Relaxed crystal structures

LiCrO2 (Cmc21), relaxed in r2SCAN+U:
{"group": "Cmc2_1", "cell": {"a": 2.872, "b": 5.065, "c": 19.428}, "sites": [["Li", "4a", 0, 0.425, 0], ["O", "4a", 0, 0.8815, 0.0747], ["Cr", "4a", 0, 0.5535, 0.1305], ["O", "4a", 0, 0.2212, 0.1871], ["Li", "4a", 0, 0.8857, 0.2527], ["O", "4a", 0, 0.547, 0.3218], ["Cr", "4a", 0, 0.2162, 0.3773], ["O", "4a", 0, 0.8845, 0.4339]]}

BiCr2AsO6 (R3), relaxed in r2SCAN+U:
{"group": "R3", "cell": {"a": 4.988, "c": 19.662}, "sites": [["Bi", "3a", 0, 0, 0.118], ["As", "3a", 0, 0, 0.9123], ["Cr", "3a", 0, 0, 0.3415], ["Cr", "3a", 0, 0, 0.6747], ["O", "9b", 0.364, -0.0002, 0.0645], ["O", "9b", 0.6771, -0.0005, 0.9518]]}
